Relaxed structures: Fm-3m Al(110) on P63/m Nb3S4(10-10)

6 cells of Al(110) on 2 of Nb3S4(10-10), with [1-1-1] along [0001]; the film is strained by −1.6% and −1.7% in the plane and +1.9% along its normal. The learned potential PET-MAD placed the film on the substrate, for up to three pairs of terminations. DFT then relaxed up to 6 Å on each side of the interface, with the rest of the substrate held and the rest of the film rigid, and the same atoms of each slab alone.

The strained slab of Fm-3m Al(110) alone (Al54), relaxed in r2SCAN+rVV10:
54
Lattice="6.7696 0 0 0 9.5864 0 0 0 25.6" pbc="T T F"
Al 6.212 1.367 7.077
Al 1.698 2.965 7.077
Al 3.955 4.562 7.077
Al 6.211 6.16 7.077
Al 1.698 7.758 7.077
Al 3.955 9.355 7.077
Al 1.699 0.568 8.44
Al 3.955 2.166 8.44
Al 6.212 3.764 8.44
Al 1.699 5.362 8.44
Al 3.955 6.96 8.441
Al 6.212 8.557 8.441
Al 6.212 1.368 9.908
Al 1.699 2.965 9.908
Al 3.955 4.563 9.908
Al 6.212 6.161 9.908
Al 1.699 7.759 9.908
Al 3.955 9.356 9.908
Al 1.7 0.569 11.324
Al 3.956 2.167 11.324
Al 6.213 3.765 11.324
Al 1.7 5.362 11.324
Al 3.956 6.96 11.324
Al 6.213 8.558 11.324
Al 6.213 1.369 12.796
Al 1.7 2.967 12.796
Al 3.957 4.564 12.796
Al 6.213 6.162 12.796
Al 1.7 7.76 12.796
Al 3.957 9.358 12.796
Al 1.7 0.57 14.251
Al 3.957 2.167 14.251
Al 6.213 3.765 14.251
Al 1.7 5.363 14.251
Al 3.957 6.961 14.251
Al 6.213 8.558 14.251
Al 6.213 1.367 15.651
Al 1.7 2.965 15.651
Al 3.957 4.563 15.651
Al 6.213 6.161 15.651
Al 1.7 7.758 15.651
Al 3.957 9.356 15.651
Al 1.697 0.565 17.124
Al 3.953 2.163 17.124
Al 6.21 3.761 17.124
Al 1.697 5.359 17.124
Al 3.953 6.956 17.124
Al 6.21 8.554 17.124
Al 6.208 1.365 18.488
Al 1.695 2.963 18.488
Al 3.952 4.561 18.488
Al 6.208 6.159 18.488
Al 1.695 7.756 18.488
Al 3.952 9.354 18.488

The interface (Al54Nb24S32), relaxed in r2SCAN+rVV10:
110
Lattice="6.7696 0 0 0 9.5864 0 0 0 43.2" pbc="T T F"
Nb 0.849 5.405 7.391
Nb 4.234 5.405 7.391
S 0.851 3.073 7.61
S 4.236 3.073 7.61
S 2.539 6.633 8.667
S 5.924 6.633 8.667
Nb 2.545 4.138 9.086
Nb 5.93 4.138 9.086
S 2.54 1.959 10.548
S 5.925 1.959 10.548
S 0.846 4.811 10.948
S 4.231 4.811 10.948
S 0.847 8.518 11.06
S 4.232 8.518 11.06
Nb 2.54 6.75 11.289
Nb 5.925 6.75 11.289
Nb 0.849 1.276 12.2
Nb 4.234 1.276 12.2
Nb 2.539 3.545 12.458
Nb 5.924 3.545 12.458
Nb 0.846 7.66 13.39
Nb 4.231 7.66 13.39
S 2.539 5.895 13.621
S 5.923 5.895 13.621
S 2.539 0 13.717
S 5.923 0 13.717
S 0.846 2.865 14.099
S 4.231 2.865 14.099
Nb 0.846 0.68 15.549
Nb 4.231 0.68 15.549
S 0.846 7.823 16.007
S 4.231 7.823 16.007
S 2.539 1.763 16.962
S 5.923 1.763 16.962
Nb 2.539 8.906 17.42
Nb 5.923 8.906 17.42
S 2.545 6.715 18.876
S 5.919 6.72 18.906
S 0.84 0.026 19.242
S 4.241 0.037 19.228
S 0.852 3.75 19.331
S 4.232 3.753 19.325
Nb 2.541 1.979 19.563
Nb 5.93 1.981 19.558
Nb 0.859 6.052 20.535
Nb 4.206 6.047 20.563
Nb 2.571 8.377 20.692
Nb 5.894 8.381 20.72
Nb 0.872 2.93 21.649
Nb 4.225 2.928 21.617
S 2.559 1.162 21.936
S 5.927 1.171 21.988
S 2.566 4.806 22.143
S 5.933 4.82 22.138
S 0.863 7.733 22.307
S 4.225 7.749 22.385
Al 5.67 0.878 24.422
Al 3.301 4.134 24.377
Al 5.674 5.599 24.4
Al 1.115 2.489 24.536
Al 3.476 8.805 24.453
Al 1.155 7.261 24.566
Al 1.169 0.081 25.821
Al 3.419 1.669 25.773
Al 5.609 3.27 25.849
Al 1.117 4.885 25.883
Al 3.436 6.434 25.858
Al 5.682 8.047 25.88
Al 5.651 0.868 27.339
Al 1.136 2.469 27.331
Al 3.4 4.046 27.335
Al 3.404 8.873 27.342
Al 5.658 5.662 27.371
Al 1.157 7.267 27.387
Al 1.141 0.087 28.767
Al 3.394 1.664 28.77
Al 5.659 3.262 28.775
Al 1.15 4.853 28.778
Al 3.405 6.46 28.772
Al 5.653 8.064 28.775
Al 5.654 0.869 30.243
Al 1.141 2.466 30.243
Al 3.397 4.064 30.243
Al 5.654 5.662 30.243
Al 1.141 7.26 30.243
Al 3.397 8.857 30.243
Al 1.141 0.069 31.699
Al 3.398 1.667 31.699
Al 5.654 3.265 31.699
Al 1.141 4.863 31.699
Al 3.398 6.46 31.699
Al 5.654 8.058 31.699
Al 5.654 0.867 33.098
Al 1.141 2.465 33.098
Al 3.397 4.063 33.098
Al 5.654 5.66 33.098
Al 1.141 7.258 33.098
Al 3.397 8.856 33.098
Al 1.137 0.065 34.572
Al 3.394 1.663 34.572
Al 5.65 3.26 34.572
Al 1.137 4.858 34.572
Al 3.394 6.456 34.572
Al 5.65 8.054 34.572
Al 5.649 0.865 35.936
Al 1.136 2.463 35.936
Al 3.393 4.061 35.936
Al 5.649 5.658 35.936
Al 1.136 7.256 35.936
Al 3.393 8.854 35.936
